Relaxed structures: I-42d MgGeP2(001) on F-43m ZnSe(100)

1 cell of MgGeP2(001) on 2 of ZnSe(100), with [100] along [001]; the film is strained by −1.8% and −1.8% in the plane and +2.4% along its normal. The learned potential PET-MAD placed the film on the substrate, for up to three pairs of terminations. DFT then relaxed up to 6 Å on each side of the interface, with the rest of the substrate held and the rest of the film rigid, and the same atoms of each slab alone.

The interface (7 Ge, 7 Mg, 14 P, 14 Se and 14 Zn atoms), relaxed in r2SCAN+rVV10:
56
Lattice="3.9914 3.9914 0 -3.9914 3.9914 0 0 0 53.76" pbc="T T F"
Se -0.01 1.993 7.371
Zn -0.003 0.492 9.096
Zn 0 3.499 9.093
Se -1.997 3.993 10.414
Se 1.991 3.994 10.417
Zn -1.974 5.989 11.844
Zn 1.976 5.99 11.845
Se 0 1.996 13.25
Se 0 5.987 13.25
Zn 0 0 14.661
Zn 0 3.991 14.661
Se -1.996 3.991 16.073
Se 1.996 3.991 16.073
Zn -1.996 1.996 17.484
Zn 1.996 1.996 17.484
Se 0 1.996 18.895
Se 0 5.987 18.895
Zn 0 0 20.306
Zn 0 3.991 20.306
Se -1.994 3.974 21.71
Se 1.994 4.006 21.716
Zn -1.995 5.98 23.084
Zn -1.993 2.001 23.157
Se 0.037 1.98 24.529
Se -0.034 6.01 24.526
Zn 0.123 4.003 25.903
Zn 3.873 3.998 25.988
Se -1.951 3.827 27.278
P 1.956 4.018 27.301
Ge 2.003 5.817 28.71
Mg -1.984 5.96 28.701
P -0.098 1.844 30.067
P 0.127 5.986 30.065
Ge 0.019 7.905 31.386
Mg 0.014 3.913 31.46
P 2.143 3.796 32.767
P -2.11 4.025 32.771
Ge -1.98 5.907 34.121
Mg 2.011 5.906 34.119
P 0.127 2.032 35.474
P -0.097 5.788 35.474
Ge 0.017 3.91 36.832
Mg 0.016 7.901 36.827
P -1.865 3.796 38.185
P 1.896 4.026 38.186
Mg -1.98 5.906 39.54
Ge 2.011 5.907 39.542
P -0.095 1.84 40.921
P 0.117 6.011 40.871
Ge 0.031 7.888 42.204
Mg -0.037 3.966 42.319
P 2.158 3.837 43.578
P -2.166 3.929 43.716
Ge 1.485 1.991 44.745
Mg -1.691 1.805 45.176
P 0.29 2.71 46.4

The strained slab of I-42d MgGeP2(001) alone (7 Ge, 7 Mg and 14 P atoms), relaxed in r2SCAN+rVV10:
28
Lattice="3.9914 3.9914 0 -3.9914 3.9914 0 0 0 33.6" pbc="T T F"
P 1.071 4.12 7.348
Mg -1.837 6.124 8.43
Ge 1.906 5.373 8.894
P -0.015 1.69 9.89
P 0.075 6.042 10.08
Mg -0.029 3.822 11.279
Ge 0.025 7.912 11.437
P 2.076 3.799 12.715
P -2.076 4.011 12.753
Ge -1.98 5.901 14.094
Mg 2.011 5.901 14.092
P 0.127 2.027 15.447
P -0.098 5.783 15.447
Ge 0.017 3.905 16.805
Mg 0.016 7.896 16.8
P -1.865 3.791 18.158
P 1.896 4.02 18.159
Mg -1.981 5.901 19.513
Ge 2.011 5.901 19.515
P 0.117 6.006 20.844
P -0.095 1.835 20.894
Ge 0.03 7.883 22.177
Mg -0.037 3.96 22.292
P 2.158 3.832 23.551
P -2.166 3.924 23.689
Ge 1.485 1.985 24.718
Mg -1.691 1.8 25.149
P 0.289 2.705 26.373

The interface (7 Ge, 7 Mg, 14 P, 14 Se and 14 Zn atoms), relaxed in r2SCAN+rVV10:
56
Lattice="3.9914 3.9914 0 -3.9914 3.9914 0 0 0 51.2" pbc="T T F"
Zn 1.99 2.002 6.828
Se 0.238 5.988 6.947
Se -0.246 1.996 6.951
Zn -0.005 3.993 8.414
Zn 3.988 3.991 8.414
Se -2 4.002 9.843
Se 1.991 3.98 9.842
Zn -1.996 1.996 11.254
Zn 1.996 1.996 11.254
Se 0 1.996 12.666
Se 0 5.987 12.666
Zn 0 0 14.077
Zn 0 3.991 14.077
Se -1.996 3.991 15.488
Se 1.996 3.991 15.488
Zn -1.996 1.996 16.899
Zn 1.996 1.996 16.899
Se 0 1.996 18.31
Se 0 5.987 18.31
Zn -3.968 3.996 19.719
Zn -0.011 3.985 19.712
Se -1.983 4.023 21.141
Se 1.997 3.962 21.098
Zn 1.937 5.958 22.465
Zn 1.982 2.044 22.601
Se -0.068 1.788 23.88
Se 0.076 6.114 24.034
Zn -0.615 3.935 24.681
P -2.186 4.202 26.379
Ge 0.913 2.334 26.601
Mg 1.079 5.727 26.635
P -0.776 1.486 28.005
P -0.982 5.057 27.995
Mg 2.982 3.308 29.255
Ge -0.97 3.248 29.481
P -2.925 3.154 30.734
P 0.947 3.369 30.766
Mg 1.015 1.268 32.111
Ge 1.016 5.259 32.114
P -1.093 1.149 33.467
P -0.869 5.376 33.466
Mg -0.98 3.262 34.819
Ge 3.013 3.263 34.825
P 1.131 3.149 36.178
P -3.091 3.378 36.178
Ge 1.016 1.268 37.534
Mg 1.015 5.259 37.532
P -0.879 1.372 38.863
P -1.091 5.184 38.913
Ge -0.965 3.249 40.196
Mg 2.959 3.318 40.311
P -2.829 3.19 41.57
P 0.829 3.281 41.708
Ge 0.489 5.335 42.737
Mg -2.687 5.149 43.168
P -0.706 6.054 44.392
